Relaxed structures: Fm-3m Au(110) on Ia-3 In2O3(110)

6 cells of Au(110) on 1 of In2O3(110), with [1-14] along [1-1-1]; the film is strained by +0.8% and +0.8% in the plane and −1.0% along its normal. The learned potential PET-MAD placed the film on the substrate, for up to three pairs of terminations. DFT then relaxed up to 6 Å on each side of the interface, with the rest of the substrate held and the rest of the film rigid, and the same atoms of each slab alone.

The interface (Au48In48O72), relaxed in r2SCAN+rVV10:
168
Lattice="8.7904 0 0 -2.9301 8.2877 0 0 0 46.08" pbc="T T F"
O 7.971 2.082 7.009
O 5.238 4.043 6.951
O 3.271 1.745 7.181
In 1.256 2.319 7.249
O 2.665 6.654 7.18
In -1.455 4.167 7.371
In 1.458 8.286 7.363
O 0.714 4.318 7.463
In 4.649 6.015 7.54
O -2.014 6.248 7.483
In 4.574 2.972 8.692
O 5.415 0.959 8.936
O 0.418 7.234 8.877
O 0.979 1.196 8.973
In 7.533 1.316 9.027
In 1.666 5.467 8.953
O 3.728 4.884 9.182
O 4.901 7.501 9.176
O 6.699 3.355 9.258
In -1.678 7.342 9.273
O 3.621 2.295 10.532
O 0.862 4.142 10.472
In 4.191 0.141 10.609
O 6.532 5.861 10.776
In 4.378 6.213 10.836
In 1.471 2.06 10.87
O 2.234 6.554 10.872
O 8.112 1.843 11.104
In -1.255 3.996 11.085
O -0.832 8.263 11.157
In 1.661 5.041 12.377
O 5.007 0.755 12.458
O 3.887 4.938 12.518
O 5.007 7.531 12.454
In 4.199 2.83 12.618
In -1.662 6.974 12.618
O 6.29 3.239 12.718
O 1.973 2.9 12.778
O -0.429 5.159 12.781
In 7.129 1.175 12.859
O -0.69 8.175 14.089
O 1.973 6.181 14.153
In 4.199 6.355 14.172
O -0.429 2.224 14.349
In 4.395 0 14.412
In -1.465 4.144 14.412
O 6.29 6.064 14.476
O 6.55 0.113 14.736
In 1.661 1.933 14.653
O 3.887 2.107 14.672
O 6.29 3.129 16.043
O 3.887 5.387 16.047
In -1.269 7.113 15.966
O -0.429 5.049 16.107
In 7.522 1.314 16.207
In 1.661 5.458 16.207
O 1.973 3.35 16.306
O 0.853 0.757 16.37
In 4.199 3.247 16.447
O 0.853 7.533 16.366
O -2.24 6.439 17.741
O 3.783 8.286 17.678
In 7.129 4.283 17.76
O 3.62 1.735 17.937
In 1.465 2.072 18.001
In 4.395 6.216 18.001
O -0.69 2.408 18.065
In 1.661 8.149 18.242
O 5.007 4.146 18.324
O 2.24 5.992 18.261
In 7.522 0.897 19.555
O 2.077 3.387 19.632
O -0.853 4.899 19.636
O 0.957 0.794 19.696
In 4.199 2.83 19.795
In -1.662 6.974 19.795
O 0.429 7.383 19.895
O 5.431 1.015 19.959
In 1.269 5.319 20.036
O 4.903 7.044 19.955
O 7.833 2.037 21.33
In 1.269 2.211 21.349
O 5.17 4.031 21.266
O 2.501 6.368 21.526
In 4.395 0 21.59
In -1.465 4.144 21.59
O 3.36 1.92 21.653
In 4.592 6.077 21.83
O -1.973 6.25 21.849
O 0.69 4.257 21.913
In 4.612 2.975 23.12
O 0.947 1.212 23.198
O 0.426 7.26 23.22
O 5.439 0.902 23.266
In 7.519 1.306 23.351
In 1.682 5.451 23.37
O 3.803 4.906 23.546
O 4.909 7.48 23.521
O 6.732 3.399 23.559
In -1.668 7.37 23.625
O 3.57 2.266 24.814
O 0.855 4.112 24.838
In 4.186 0.113 24.917
In 1.454 2.039 25.136
O 6.565 5.888 25.174
In 4.409 6.201 25.235
O 2.258 6.552 25.222
O 8.113 1.83 25.398
O 2.068 -0.001 25.499
In -1.253 4.018 25.471
In 1.739 4.976 26.639
O 4.947 0.787 26.761
In 4.18 2.777 26.816
O 3.823 4.866 26.794
O 5.036 7.493 26.931
In 7.016 1.104 26.995
O 6.306 3.194 27.019
In -1.644 7.011 26.974
O 2.013 2.798 27.106
O -0.295 5.302 27.091
Au 4.325 6.474 29.033
Au 1.3 2.284 29.104
Au 5.451 3.739 29.204
Au 0.442 5.106 29.247
Au -0.498 7.925 29.218
Au 6.276 0.937 29.511
Au 2.935 4.431 30.374
Au -0.025 0.254 30.467
Au 3.833 1.711 30.495
Au -2.009 5.852 30.486
Au 1.9 7.138 30.503
Au -0.975 3.033 30.567
Au 1.452 2.368 31.947
Au 4.365 6.517 31.928
Au 5.344 3.764 31.987
Au 0.479 5.103 32.004
Au -0.475 7.896 32.037
Au 6.303 0.967 32.188
Au 0.013 0.282 33.403
Au 3.854 1.703 33.431
Au -0.984 3.071 33.446
Au 2.928 4.443 33.395
Au -1.978 5.818 33.403
Au 1.938 7.155 33.437
Au 6.332 0.983 34.904
Au 1.448 2.364 34.904
Au 5.355 3.745 34.904
Au 0.471 5.127 34.904
Au 4.378 6.508 34.904
Au -0.505 7.889 34.904
Au -0.02 0.294 36.295
Au 3.887 1.675 36.295
Au -0.997 3.056 36.295
Au 2.91 4.437 36.295
Au -1.974 5.819 36.295
Au 1.933 7.2 36.295
Au 6.326 0.982 37.878
Au 1.443 2.363 37.878
Au 5.35 3.745 37.878
Au 0.466 5.126 37.878
Au 4.373 6.507 37.878
Au -0.511 7.888 37.878
Au -0.023 0.292 39.107
Au 3.884 1.674 39.107
Au -1 3.055 39.107
Au 2.907 4.436 39.107
Au -1.976 5.817 39.107
Au 1.93 7.199 39.107

The strained slab of Fm-3m Au(110) alone (Au48), relaxed in r2SCAN+rVV10:
48
Lattice="8.7904 0 0 -2.9301 8.2877 0 0 0 23.04" pbc="T T F"
Au 6.361 0.992 6.592
Au 1.477 2.373 6.594
Au 5.384 3.751 6.592
Au 0.503 5.131 6.593
Au 4.41 6.513 6.591
Au -0.476 7.895 6.594
Au 0.011 0.297 7.807
Au 3.917 1.678 7.81
Au -0.966 3.061 7.813
Au 2.943 4.442 7.812
Au -1.942 5.822 7.809
Au 1.966 7.204 7.804
Au 6.353 0.98 9.388
Au 1.468 2.362 9.39
Au 5.376 3.744 9.389
Au 0.493 5.127 9.389
Au 4.399 6.507 9.388
Au -0.484 7.889 9.389
Au 0 0.289 10.759
Au 3.908 1.671 10.758
Au -0.976 3.052 10.759
Au 2.931 4.433 10.759
Au -1.952 5.815 10.758
Au 1.955 7.197 10.758
Au 6.348 0.98 12.261
Au 1.464 2.361 12.261
Au 5.371 3.743 12.261
Au 0.488 5.124 12.261
Au 4.394 6.505 12.261
Au -0.489 7.886 12.261
Au -0.004 0.291 13.652
Au 3.903 1.672 13.652
Au -0.981 3.054 13.652
Au 2.926 4.435 13.652
Au -1.957 5.816 13.652
Au 1.949 7.197 13.652
Au 6.343 0.979 15.235
Au 1.459 2.361 15.235
Au 5.366 3.742 15.235
Au 0.482 5.123 15.235
Au 4.389 6.505 15.235
Au -0.494 7.886 15.235
Au -0.007 0.29 16.464
Au 3.9 1.671 16.464
Au -0.983 3.052 16.464
Au 2.923 4.434 16.464
Au -1.96 5.815 16.464
Au 1.947 7.196 16.464

The interface (Au48In48O72), relaxed in r2SCAN+rVV10:
168
Lattice="8.7904 0 0 -2.9301 8.2877 0 0 0 46.08" pbc="T T F"
O 0.902 1.306 7.021
O 0.32 7.02 7.013
O 5.418 1.057 7.121
In 4.798 3.086 7.237
O 3.664 4.838 7.191
In 7.545 1.299 7.321
O 6.845 3.385 7.267
In 1.691 5.518 7.287
O 5 7.516 7.311
In -1.684 7.495 7.459
In 4.213 0.156 8.638
O 0.865 4.147 8.602
O 3.604 2.319 8.758
In 1.469 2.082 8.936
O 6.551 5.867 8.889
In 4.423 6.233 8.877
O 2.29 6.598 9.033
In -1.246 4.022 9.185
O 2.134 0.012 9.288
O -0.659 1.901 9.319
In 1.678 5.042 10.522
O 5.002 0.757 10.577
O 3.889 4.952 10.597
O 5.015 7.529 10.582
In -1.663 6.976 10.748
In 4.196 2.835 10.785
O 6.278 3.258 10.849
O 1.969 2.919 10.912
O -0.416 5.165 10.899
In 7.112 1.171 11.009
O -0.69 8.175 12.212
O 1.973 6.181 12.275
In 4.199 6.355 12.294
In 4.395 0 12.535
O -0.429 2.224 12.471
In -1.465 4.144 12.535
O 6.29 6.064 12.599
In 1.661 1.933 12.776
O 3.887 2.107 12.794
O 6.55 0.113 12.858
In -1.269 7.113 14.089
O 6.29 3.129 14.166
O -0.429 5.049 14.229
O 3.887 5.387 14.169
In 7.522 1.314 14.329
In 1.661 5.458 14.329
O 1.973 3.35 14.429
O 0.853 0.757 14.493
O 0.853 7.533 14.489
In 4.199 3.247 14.57
O 3.783 8.286 15.8
In 7.129 4.283 15.883
O -2.24 6.439 15.864
O 3.62 1.735 16.06
In 1.465 2.072 16.124
In 4.395 6.216 16.124
O -0.69 2.408 16.187
O 5.007 4.146 16.447
O 2.24 5.992 16.383
In 1.661 8.149 16.364
In 7.522 0.897 17.677
O 0.957 0.794 17.818
O 2.077 3.387 17.754
O -0.853 4.899 17.758
In 4.199 2.83 17.918
In -1.662 6.974 17.918
O 0.429 7.383 18.018
O 5.431 1.015 18.081
O 4.903 7.044 18.078
In 1.269 5.319 18.159
O 5.17 4.031 19.389
O 7.833 2.037 19.453
In 1.269 2.211 19.472
O 2.501 6.368 19.648
In 4.395 0 19.712
In -1.465 4.144 19.712
O 3.36 1.92 19.776
O 0.69 4.257 20.036
In 4.592 6.077 19.953
O -1.973 6.25 19.972
O 0.957 1.243 21.347
In 4.592 2.969 21.266
O 0.429 7.272 21.343
O 5.431 0.905 21.407
In 7.522 1.314 21.507
In 1.661 5.458 21.507
O 4.903 7.494 21.606
O 6.713 3.389 21.666
O 3.783 4.901 21.67
In -1.661 7.391 21.747
In 4.186 0.139 23.033
O 3.607 2.285 23.015
O 0.848 4.146 22.975
In 1.454 2.066 23.277
O 6.546 5.881 23.251
In 4.395 6.227 23.29
O 2.241 6.562 23.348
In -1.264 4.003 23.53
O 8.09 1.848 23.569
O -0.865 8.281 23.657
In 1.672 5.045 24.841
O 5.026 0.782 24.877
O 3.897 4.93 24.946
O 4.997 7.532 24.965
In 4.218 2.845 25.054
In -1.691 6.951 25.148
O 2.006 2.904 25.191
O 6.304 3.227 25.221
O -0.427 5.168 25.247
In 7.15 1.179 25.403
O 2.01 6.167 26.592
In 4.158 6.357 26.62
O -0.706 8.115 26.637
In 1.403 8.184 26.692
O -0.365 2.243 26.779
In -1.431 4.134 26.829
In 1.699 1.859 26.963
O 6.197 5.922 26.963
O 3.836 2.074 27.106
O 6.449 0.095 27.209
Au -1.467 6.958 28.908
Au 4.582 2.888 29.005
Au 5.574 0.077 29.247
Au 3.43 5.506 29.177
Au 0.442 1.402 29.288
Au -0.392 4.244 29.272
Au 2.984 0.693 30.281
Au 2.015 3.444 30.422
Au 5.908 4.886 30.379
Au 1.031 6.317 30.389
Au 6.872 2.187 30.536
Au 4.99 7.559 30.504
Au 4.4 2.784 31.865
Au -1.393 6.915 31.858
Au 5.382 0.048 31.961
Au 0.513 1.391 32.029
Au -0.408 4.201 32.03
Au 3.427 5.545 31.979
Au 2.954 0.711 33.33
Au 5.886 4.86 33.33
Au 6.841 2.106 33.387
Au 2.019 3.466 33.358
Au 1.001 6.267 33.367
Au 4.914 7.603 33.372
Au 5.403 0.024 34.84
Au 0.52 1.405 34.84
Au 4.426 2.787 34.84
Au -0.457 4.168 34.84
Au 3.45 5.549 34.84
Au -1.434 6.931 34.84
Au 2.958 0.716 36.231
Au 6.865 2.098 36.231
Au 1.982 3.479 36.231
Au 5.888 4.86 36.231
Au 1.005 6.241 36.231
Au 4.912 7.623 36.231
Au 5.398 0.024 37.815
Au 0.514 1.405 37.815
Au 4.421 2.786 37.815
Au -0.462 4.167 37.815
Au 3.444 5.549 37.815
Au -1.439 6.93 37.815
Au 2.955 0.715 39.044
Au 6.862 2.096 39.044
Au 1.979 3.478 39.044
Au 5.886 4.859 39.044
Au 1.002 6.24 39.044
Au 4.909 7.622 39.044
